Relaxed surfaces of Ga7Al7As13Bi (R3)

Miller indices refer to the conventional cell with roughly a = 10.7 Å, c = 19.8 Å. A slab's termination, or an adsorbate's site, needn't be the most stable one. Unless it was free, the lattice is the bulk crystal's, which may come from another functional.

A (12-38) slab (42 Al, 78 As, 6 Bi and 42 Ga atoms), relaxed in r2SCAN with the first 56 atoms held:
168
Lattice="14.0081 0 0 -2.3357 23.1126 0 0 0 24.8844" pbc="T T F"
Al 9.438 6.674 11.274
Al 0.011 0.017 11.436
As 6.999 2.43 11.436
Al 11.672 3.307 11.424
As 4.647 5.784 11.409
As 11.716 5.775 11.427
Ga 2.335 6.604 11.445
As 2.366 9.057 11.429
As 9.349 9.121 11.427
Ga 0.007 9.729 11.449
Bi 0.007 12.387 11.433
As 7.001 12.38 11.45
Ga 11.504 13.26 11.441
As 11.632 15.709 11.445
Al 2.35 16.506 11.431
Ga 9.313 16.534 11.425
As -0.006 22.283 11.399
As 7.023 22.325 11.447
Ga 4.678 23.081 11.422
As -0.004 2.485 11.492
Ga 4.703 3.322 11.456
Al 7 9.909 11.466
Al 4.667 13.191 11.459
As 4.664 15.644 11.471
As 2.29 18.979 11.463
As 9.369 18.997 11.48
Al -0.02 19.806 11.454
Ga 7.082 19.876 11.589
Al 3.601 0.07 13.295
As 3.512 2.518 13.449
Ga 3.477 9.931 13.447
As 8.166 15.68 13.421
Ga -1.158 16.478 13.443
Al 3.5 19.816 13.446
As 3.544 22.284 13.449
As 10.483 22.293 13.431
Ga 10.506 0 13.467
As 10.538 2.454 13.451
Ga 8.179 3.125 13.471
Al 1.164 3.305 13.488
As 1.165 5.776 13.472
Bi 8.179 5.783 13.455
Al 12.838 6.587 13.481
Ga 5.668 6.656 13.463
As 12.836 9.041 13.493
As 5.796 9.105 13.466
Al 10.522 9.902 13.453
As 3.532 12.393 13.502
As 10.462 12.376 13.485
Al 8.152 13.203 13.476
As 1.187 15.721 13.468
Al 5.847 16.526 13.458
As -1.173 18.939 13.458
As 5.833 18.994 13.514
Ga 10.539 19.831 13.478
Ga 1.246 13.273 13.611
Bi 0.187 2.613 6.899
As 0.083 12.43 7.14
As 4.776 5.859 7.248
As 11.733 5.91 7.193
As 9.45 9.208 7.222
As 7.135 12.463 7.195
As 4.766 15.698 7.173
As 11.801 15.762 7.247
As 2.405 19.055 7.157
As 9.608 19.08 7.206
As 0.145 22.288 7.196
As 7.176 22.508 7.189
As 7.095 2.56 7.266
As 2.438 9.153 7.252
Al 7.512 20.173 7.704
Ga 0.332 0.09 7.811
Ga 11.855 3.58 7.803
Ga 9.618 6.879 7.842
Ga 4.996 13.385 7.838
Ga 2.663 16.741 7.845
Al 7.341 0.236 7.896
Al 4.986 3.546 7.933
Al 2.669 6.837 7.923
Al 0.329 10.14 7.917
Ga 7.321 10.149 7.892
Al 12.02 13.444 7.903
Al 9.685 16.748 7.888
Ga 0.295 19.968 7.87
Al 1.227 13.243 9.159
Ga 12.806 6.553 9.333
Ga 3.291 19.825 9.345
Ga 1.111 23.102 9.331
Al 10.503 0.003 9.36
Ga 1.138 3.293 9.417
Al 8.135 3.282 9.376
As 1.131 5.764 9.446
As 8.132 5.764 9.385
Al 5.808 6.607 9.355
As 12.798 9.016 9.42
Al 3.481 9.884 9.351
Ga 10.484 9.903 9.369
As 3.505 12.355 9.435
As 10.456 12.363 9.406
Ga 8.132 13.16 9.354
As 8.156 15.629 9.414
As 1.155 15.69 9.42
Ga 5.785 16.301 9.35
Al -1.2 16.475 9.374
Bi 5.824 18.973 9.365
Al 10.492 19.793 9.394
As 3.437 22.28 9.416
As 3.464 2.464 9.47
As 10.464 2.474 9.457
As 5.813 9.074 9.462
As -1.199 18.944 9.481
As 10.489 22.261 9.462
As 11.647 15.646 15.435
As 4.65 15.658 15.443
As 6.969 22.261 15.449
As 6.963 2.426 15.495
As -0.06 2.488 15.486
Al 4.652 3.303 15.521
As 4.6 5.77 15.487
As 11.657 5.764 15.498
Al 2.284 6.589 15.549
As 2.311 9.06 15.457
As 9.328 9.088 15.479
Al -0.008 9.882 15.536
Ga 6.969 9.873 15.54
As 6.996 12.344 15.473
As -0.028 12.357 15.531
Al 11.65 13.181 15.524
Ga 2.327 16.494 15.545
Al 9.329 16.501 15.476
As 2.331 18.957 15.464
As 9.299 18.972 15.45
Bi -0.019 22.277 15.515
Al 4.649 23.084 15.549
Ga 13.792 0.021 15.568
Ga 11.614 3.298 15.552
Ga 4.675 13.179 15.579
Ga -0.049 19.601 15.575
Al 6.964 19.795 15.571
Ga 9.366 6.639 15.729
Al 10.776 0.22 17.04
Ga 1.499 3.542 17.032
Al 8.49 3.543 17.021
Al 6.163 6.835 17.013
Ga 13.201 6.817 17.024
Al 3.836 10.141 17.002
Ga 10.888 10.129 17.005
Al 1.507 13.439 17.044
Al -0.862 16.693 17.024
Al 10.811 20.024 17.022
Ga 3.796 20.096 17.028
Ga 8.534 13.308 17.08
Ga 6.047 16.793 17.068
Ga 3.971 0.362 17.197
As 10.602 2.555 17.677
As 3.678 2.705 17.716
As 1.303 5.867 17.7
As 12.994 9.143 17.672
As 5.952 9.159 17.672
As 10.702 12.431 17.682
As 3.628 12.457 17.692
As 1.289 15.771 17.665
As -1.105 18.989 17.726
As 5.904 19.124 17.698
As 10.535 22.344 17.721
As 3.735 22.406 17.742
As 8.245 5.84 17.78
Bi 8.365 15.821 18.011

A (12-38) slab (42 Al, 78 As, 6 Bi and 42 Ga atoms), relaxed in r2SCAN with the first 83 atoms held:
168
Lattice="14.0081 0 0 -2.3357 23.1126 0 0 0 26.4933" pbc="T T F"
Ga 3.332 0.052 11.125
As 3.46 2.501 11.129
Ga 1.142 3.326 11.109
Al 8.187 3.298 11.116
As 8.126 5.771 11.147
Al 5.816 6.598 11.139
As 5.83 9.075 11.084
As 12.859 9.117 11.131
Al 3.511 9.921 11.121
Ga 10.514 9.873 11.106
As 10.5 12.334 11.121
Al 1.164 13.211 11.109
Ga 8.204 13.226 11.141
As 1.208 15.679 11.112
As 8.148 15.689 11.094
Ga 5.835 16.508 11.13
As -1.159 19.026 11.111
As 5.867 18.962 11.113
Ga 3.507 19.634 11.133
Bi 3.507 22.291 11.117
As 10.501 22.284 11.134
Al 8.167 23.095 11.143
As 10.5 2.436 11.156
As 1.197 5.789 11.164
As 3.497 12.389 11.176
Al 10.5 19.813 11.151
Ga 12.918 6.669 11.274
Al 7.102 9.975 12.98
As -0.006 2.472 13.106
Ga 4.678 3.27 13.128
Al 11.683 3.318 13.142
As 4.664 5.731 13.142
Al 9.336 6.608 13.13
As 2.311 9.085 13.116
As 9.38 9.076 13.134
As 0.03 12.358 13.135
As 7.013 12.422 13.133
Bi 11.679 15.688 13.139
Ga 9.169 16.561 13.147
Al 0.015 19.807 13.138
Ga 6.978 19.836 13.131
As 7.023 2.513 13.153
As 11.669 5.786 13.198
Ga 2.367 6.623 13.163
Ga -0.001 9.905 13.151
Ga 11.679 13.03 13.155
Al 4.664 13.21 13.173
As 4.665 15.681 13.156
Al 2.331 16.492 13.165
As 2.328 18.946 13.178
As 9.297 19.01 13.151
As -0.045 22.281 13.169
As 7.033 22.298 13.186
Al 11.652 23.107 13.16
Ga 7.082 0.065 13.295
Al 1.266 3.371 15.002
As 10.483 2.482 15.137
As 5.83 18.981 15.127
Ga 10.514 19.779 15.15
Al 3.5 0.004 15.152
Ga 10.539 0.019 15.184
As 3.544 2.472 15.155
Ga 8.171 3.301 15.173
As 1.177 5.819 15.155
As 8.202 5.755 15.157
Ga 5.843 6.427 15.177
Al 12.836 6.607 15.194
Bi 5.843 9.085 15.161
As 12.837 9.078 15.178
Al 10.503 9.888 15.187
Ga 3.332 9.957 15.169
As 10.5 12.342 15.2
As 3.46 12.406 15.173
Ga 1.142 13.232 15.153
Al 8.187 13.204 15.159
As 1.197 15.694 15.208
As 8.126 15.677 15.191
Al 5.816 16.504 15.182
As -1.149 19.023 15.175
Al 3.511 19.827 15.164
As 10.5 22.24 15.164
As 3.497 22.295 15.22
Ga -1.09 16.574 15.317
Ga 9.908 21.856 8.182
Bi 11.934 5.98 8.715
As 11.824 15.756 8.821
As 0.173 2.537 8.932
As 7.206 2.75 8.89
As 9.446 9.236 8.947
As 4.866 15.8 8.946
As 2.504 19.044 8.93
As 7.253 22.341 8.933
As 0.161 22.386 8.895
As 4.809 5.897 8.981
As 2.506 9.204 8.969
As 0.154 12.499 8.969
As 7.159 12.543 8.978
As 9.47 19.111 8.974
Ga 0.334 0.182 9.444
Al 7.461 0.434 9.403
Ga 12.027 3.443 9.543
Ga 9.56 6.904 9.546
Ga 2.723 16.718 9.55
Al 5.013 3.576 9.6
Al 2.698 6.884 9.624
Al 0.399 10.178 9.615
Ga 7.329 10.205 9.566
Ga 5.026 13.475 9.632
Al 12.041 13.452 9.617
Al 9.759 16.716 9.592
Al 7.335 20.022 9.589
Ga 0.389 20.073 9.566
Al -1.081 16.565 10.889
As 2.319 18.961 17.146
As 9.32 18.961 17.137
As -0.023 22.205 17.116
As 6.915 2.472 17.166
As 4.589 5.706 17.204
As 11.565 5.801 17.155
As 2.258 9.02 17.199
As 9.322 9.064 17.2
As -0.021 12.359 17.156
As 6.993 12.389 17.182
Al 11.669 13.183 17.246
As 4.663 15.643 17.177
As 11.649 15.66 17.232
Al 9.322 16.496 17.232
Ga -0.014 19.779 17.25
Al 7.003 19.822 17.184
As 6.966 22.289 17.152
Al 6.966 0.01 17.282
Al 4.535 3.238 17.291
Ga 11.63 3.326 17.303
Al 2.235 6.518 17.272
Ga 9.255 6.59 17.26
Al -0.04 9.884 17.262
Ga 4.636 13.172 17.25
Ga 2.346 16.487 17.288
Ga -2.328 23.099 17.292
Ga 7.036 9.939 17.437
Bi 0.365 2.751 17.512
Al 10.838 0.241 18.712
Ga 3.773 0.261 18.654
Al 8.461 3.522 18.713
Al 6.133 6.822 18.707
Ga 13.147 6.849 18.677
Al 3.818 10.118 18.702
Ga 10.874 10.113 18.726
Al 1.503 13.442 18.702
Ga 8.556 13.433 18.705
Al 10.829 20.046 18.708
Ga 6.197 16.62 18.784
Al -0.828 16.748 18.751
Ga 3.706 20.121 18.772
As 3.016 2.467 19.059
As 0.991 5.427 19.068
As 10.551 2.546 19.406
As 8.247 5.851 19.377
As 12.978 9.164 19.399
As 3.613 12.446 19.368
As 10.657 12.444 19.372
As 8.365 15.738 19.377
As 1.292 15.757 19.394
As -1.05 19.075 19.369
As 10.587 22.328 19.406
As 3.547 22.448 19.393
As 5.901 9.128 19.47
Bi 6.026 19.133 19.71

A (41-50) slab (42 Al, 78 As, 6 Bi and 42 Ga atoms), relaxed in r2SCAN with the first 56 atoms held:
168
Lattice="17.6267 0 0 7.42 18.3661 0 0 0 24.8583" pbc="T T F"
Ga 6.123 11.835 11.274
As 4.163 1.031 11.431
As 9.705 2.291 11.442
Al 2.316 2.647 11.427
As 15.342 3.636 11.443
Ga 7.886 3.938 11.422
Al 13.456 5.229 11.427
As 8.816 6.239 11.422
Ga 19.034 6.541 11.391
As 14.371 7.527 11.385
Al 6.974 7.886 11.43
As 19.919 8.833 11.395
As 7.918 10.168 11.387
Al 18.099 10.513 11.41
As 13.469 11.438 11.422
As 18.979 12.82 11.414
Al 11.517 12.926 11.422
As 6.978 14.137 11.393
Ga 17.122 14.435 11.419
Bi 12.518 15.403 11.422
Al 22.713 15.732 11.429
Ga 10.536 17.173 11.43
As 23.679 18.009 11.44
Al 16.226 18.352 11.41
As 3.266 4.926 11.466
Ga 12.534 9.167 11.457
As 18.063 16.704 11.45
Ga 14.486 1.335 11.562
Ga 15.864 7.899 13.296
Ga 0.001 0.002 13.444
Al 5.571 1.293 13.449
As 0.931 2.303 13.444
Ga 11.149 2.606 13.413
As 6.486 3.591 13.407
As 12.033 4.897 13.417
As 17.659 6.232 13.409
Al 10.213 6.578 13.432
As 5.584 7.503 13.444
As 11.094 8.884 13.436
Al 3.632 8.991 13.444
As 16.719 10.201 13.415
Ga 9.237 10.499 13.441
Bi 4.633 11.467 13.444
Al 8.341 14.417 13.432
Al 19.478 17.078 13.449
As 13.007 0.99 13.488
Al 16.716 3.951 13.452
Ga 4.649 5.231 13.479
Al 14.828 11.796 13.451
As 10.178 12.768 13.472
Ga 20.277 13.238 13.452
As 15.793 14.074 13.462
As 21.325 15.462 13.453
As 9.24 16.721 13.464
As 14.877 18.067 13.464
Ga 14.021 15.765 13.584
Bi 3.481 4.977 6.876
As 12.636 15.403 7.105
As 23.92 18.047 7.146
As 4.338 0.931 7.215
As 9.84 2.397 7.156
As 15.545 3.738 7.152
As 8.936 6.276 7.222
As 14.531 7.587 7.184
As 20.061 8.959 7.213
As 8.014 10.184 7.188
As 13.584 11.492 7.215
As 19.187 12.854 7.204
As 7.102 14.135 7.204
As 18.172 16.727 7.164
Ga 14.939 1.453 7.662
Al 9.221 0.142 7.847
Al 2.674 2.571 7.818
Ga 8.219 4.046 7.849
Ga 19.307 6.743 7.799
Ga 6.413 11.894 7.827
Ga 17.528 14.495 7.824
Al 13.857 5.347 7.858
Al 7.33 7.964 7.89
Ga 12.919 9.258 7.877
Al 18.474 10.644 7.889
Al 11.99 13.19 7.887
Al 23.131 15.844 7.853
Ga 11.07 17.083 7.871
Ga 13.961 15.757 9.165
Al 5.518 1.29 9.349
Ga 10.961 2.738 9.338
Al 16.675 3.935 9.335
Al 10.159 6.577 9.345
Ga 15.73 7.869 9.329
Al 21.293 9.162 9.341
Ga 9.255 10.457 9.308
Al 14.796 11.789 9.337
Al 8.316 14.437 9.331
Al 19.346 16.865 9.324
Ga 25.004 18.362 9.346
Bi 12.965 0.972 9.358
As 18.519 2.286 9.437
As 6.455 3.586 9.442
As 12.026 4.965 9.416
Ga 4.617 5.237 9.392
As 17.58 6.231 9.425
As 5.531 7.542 9.45
As 11.116 8.848 9.44
As 16.66 10.172 9.422
As 22.229 11.451 9.362
As 10.138 12.755 9.392
Ga 20.39 13.101 9.36
As 15.74 14.079 9.391
As 21.317 15.383 9.411
As 9.222 16.731 9.405
As 14.833 18.059 9.384
As 4.143 0.981 15.435
As 9.712 2.282 15.405
As 3.205 4.913 15.447
As 8.775 6.242 15.417
As 18.05 16.721 15.441
As 23.62 18.014 15.442
Al 2.279 2.613 15.527
As 15.283 3.564 15.455
Ga 7.861 3.929 15.47
Al 13.316 5.048 15.544
Ga 18.974 6.534 15.514
Bi 14.363 7.519 15.51
Al 6.901 7.865 15.531
As 19.881 8.829 15.467
Ga 12.356 9.282 15.543
As 7.862 10.144 15.472
Al 18.057 10.495 15.503
As 13.409 11.513 15.463
As 18.967 12.798 15.474
Al 11.549 13.127 15.536
As 6.957 14.133 15.474
Ga 17.126 14.417 15.537
As 12.481 15.414 15.494
Al 22.69 15.731 15.53
Ga 10.637 17.062 15.501
Al 16.205 18.364 15.534
Ga 14.355 1.278 15.567
Ga 6.087 11.837 15.691
Ga 0.391 0.083 16.988
Ga 11.462 2.682 17.02
Al 17.09 4.019 17.014
Al 10.574 6.647 16.986
Al 4.088 9.354 16.97
Ga 9.646 10.577 17.044
Al 15.25 11.88 17.008
Ga 20.798 13.236 17.006
Al 8.779 14.562 17.004
Ga 14.299 15.781 17.032
Al 19.864 17.154 16.984
Al 5.923 1.272 17.055
Ga 4.928 5.444 17.074
Ga 16.35 7.993 17.195
As 13.104 1.02 17.687
As 1.067 2.313 17.652
As 12.126 4.901 17.697
As 17.898 6.206 17.719
As 5.671 7.666 17.654
As 11.233 8.89 17.713
As 16.947 10.281 17.699
As 10.343 12.824 17.665
As 15.918 14.116 17.673
As 21.472 15.466 17.655
As 9.455 16.799 17.662
As 15.004 17.999 17.659
As 4.748 11.557 17.755
Bi 6.733 3.679 17.993

A (10-14) slab (21 Al, 39 As, 3 Bi and 21 Ga atoms), relaxed in r2SCAN with the first 32 atoms held:
84
Lattice="10.6992 0 0 0 14.0081 0 0 0 27.27" pbc="T T F"
As 5.35 4.672 11.305
Bi 5.35 11.666 11.287
Al 9.947 5.825 11.597
Ga 9.897 12.831 11.602
As 9.15 3.507 11.883
As 9.206 10.486 11.911
Al 3.068 4.672 12.254
Ga 2.895 11.666 12.306
As 2.324 2.324 12.515
As 2.265 9.306 12.542
Al 6.877 3.521 12.87
Ga 6.993 10.427 12.968
As 6.115 1.21 13.19
As 6.137 8.14 13.2
Al 0 2.235 13.298
Ga 0 9.338 13.484
As 9.927 7.025 13.76
As 9.925 13.965 13.781
Al 3.813 1.15 14.096
Ga 3.837 8.195 14.079
As 3.08 5.876 14.41
As 3.031 12.845 14.459
Al 7.639 0.001 14.71
Ga 7.665 6.969 14.735
As 6.832 4.673 15.053
As 6.903 11.676 15.084
Ga 0.811 6.004 15.332
Al 0.754 12.842 15.375
Bi 0 3.494 15.654
As 0 10.508 15.673
Ga 4.547 4.659 15.97
Al 4.597 11.662 15.965
As 3.788 4.477 7.347
As 3.717 11.471 7.287
As 7.649 3.326 7.947
As 7.74 10.284 7.902
Ga 5.073 6.35 8.049
Al 5.034 13.288 8.099
Ga 7.444 5.653 8.383
Al 7.46 12.57 8.471
As 0.762 2.223 8.581
As 0.732 9.203 8.623
Ga 1.915 4.312 8.84
Al 5.417 10.363 8.759
Al 1.904 11.265 8.846
Ga 5.391 3.445 8.987
As 4.525 1.207 9.485
As 4.543 8.181 9.534
Ga 9.243 2.477 9.604
Al 9.21 9.4 9.647
As 8.484 0.105 10.067
As 8.444 7.054 10.118
Ga 2.198 1.216 10.296
Al 2.189 8.213 10.291
As 1.54 5.853 10.714
As 1.472 12.863 10.677
Ga 6.198 0.2 10.989
Al 6.14 7.019 11.034
As 3.812 2.329 16.209
As 3.773 9.363 16.209
Ga 8.262 3.56 16.746
Al 8.443 10.562 16.679
As 7.618 8.223 16.946
As 7.562 1.188 16.962
Al 1.567 9.397 17.307
Ga 1.689 2.323 17.425
As 0.737 13.97 17.628
As 0.725 7.006 17.651
Al 5.285 8.341 17.8
Ga 5.262 1.352 17.88
As 4.569 6.02 18.068
Al 9.02 6.595 18.056
As 4.572 12.996 18.083
Ga 9.035 13.631 18.089
Al 2.322 5.37 18.588
Ga 2.302 12.396 18.649
As 8.472 11.492 19.014
Al 5.987 4.418 19.139
As 8.399 4.501 19.066
Ga 6.046 11.445 19.196
As 1.944 10.274 19.624
As 2.275 3.205 19.672
As 4.689 2.557 19.984
Bi 4.559 9.473 20.262

A (10-11) slab (14 Al, 26 As, 2 Bi and 14 Ga atoms), relaxed in r2SCAN with the first 27 atoms held:
56
Lattice="9.0418 0 0 -2.7116 8.6256 0 0 0 30.7835" pbc="T T F"
Al 2.707 1.819 11.576
As -1.805 6.038 11.977
Ga 2.746 7.492 12.185
As 0.896 3.163 12.58
Al 5.407 4.562 12.758
As 3.657 0.199 13.192
Ga 8.067 1.721 13.241
As 3.582 5.845 13.816
Al -0.751 7.187 13.872
As 6.292 2.967 14.399
Ga 1.796 4.322 14.558
Bi -2.701 8.618 15.004
Al 4.532 1.404 15.161
As 0.029 5.654 15.623
Ga 4.396 7 15.82
As 2.752 2.764 16.211
Al 7.24 4.161 16.341
As 2.675 8.432 16.837
Ga 0.97 1.327 17.093
As 5.433 5.459 17.422
Al 0.888 6.919 17.572
As 8.131 2.596 18.038
Ga 3.617 3.981 18.157
As -0.884 8.261 18.648
Al 6.35 1.042 18.752
As 1.804 5.311 19.209
Ga 6.337 6.745 19.319
As 3.264 3.113 7.308
As 4.771 1.146 7.679
Ga -1.246 6.005 8.143
As 5.42 6.61 8.276
Al 1.267 2.497 8.493
Ga 0.684 7.846 8.67
As -0.901 3.568 8.883
Al 3.839 4.86 9.075
Ga 6.147 1.968 9.625
As 1.636 0.52 9.816
As 1.927 6.242 10.159
Al 6.144 7.617 10.364
As 4.519 3.344 10.889
Ga 0.052 4.758 10.887
As 7.145 0.437 11.351
As 4.518 2.387 19.779
Al -0.05 3.825 19.95
As 4.546 8.031 20.346
Ga 2.783 0.827 20.55
As 7.168 5.141 21.055
Al 2.78 6.529 21.183
As 0.885 2.132 21.623
Ga 5.278 3.542 21.823
Al 7.789 1.004 22.067
As 1.145 8.1 22.281
Ga -0.045 5.927 22.488
Al 1.67 4.116 22.785
As 3.793 5.118 22.985
Bi 5.632 1.399 23.655
